Relaxed structures from a DFT study of gaseous Ag(NH3); name: amminesilver

They can include metastable forms and fragments. An ion may have rearranged or come apart. Learned potentials proposed many of the starting structures.

The neutral form of Ag(NH3) (1 Ag, 3 H and 1 N atoms, doublet), relaxed in ωB97X-D3(BJ):
5
pbc="F F F"
Ag 0.615 -1.294 1.686
N -0.079 0.167 -0.216
H -0.991 0.573 -0.042
H -0.129 -0.367 -1.076
H 0.583 0.922 -0.352

The cation of Ag(NH3) (1 Ag, 3 H and 1 N atoms, charge +1, singlet), relaxed in ωB97X-D3(BJ):
5
pbc="F F F"
Ag 0.557 -1.163 1.51
N -0.06 0.125 -0.162
H -0.975 0.539 -0.003
H -0.115 -0.391 -1.036
H 0.592 0.891 -0.31

The anion of Ag(NH3) (1 Ag, 3 H and 1 N atoms, charge -1, singlet), relaxed in ωB97X-D3(BJ):
5
pbc="F F F"
Ag 0.105 -1.276 2.449
N -0.223 0.477 -0.804
H 0.165 -0.37 -1.213
H -0.631 0.152 0.075
H 0.585 1.017 -0.506
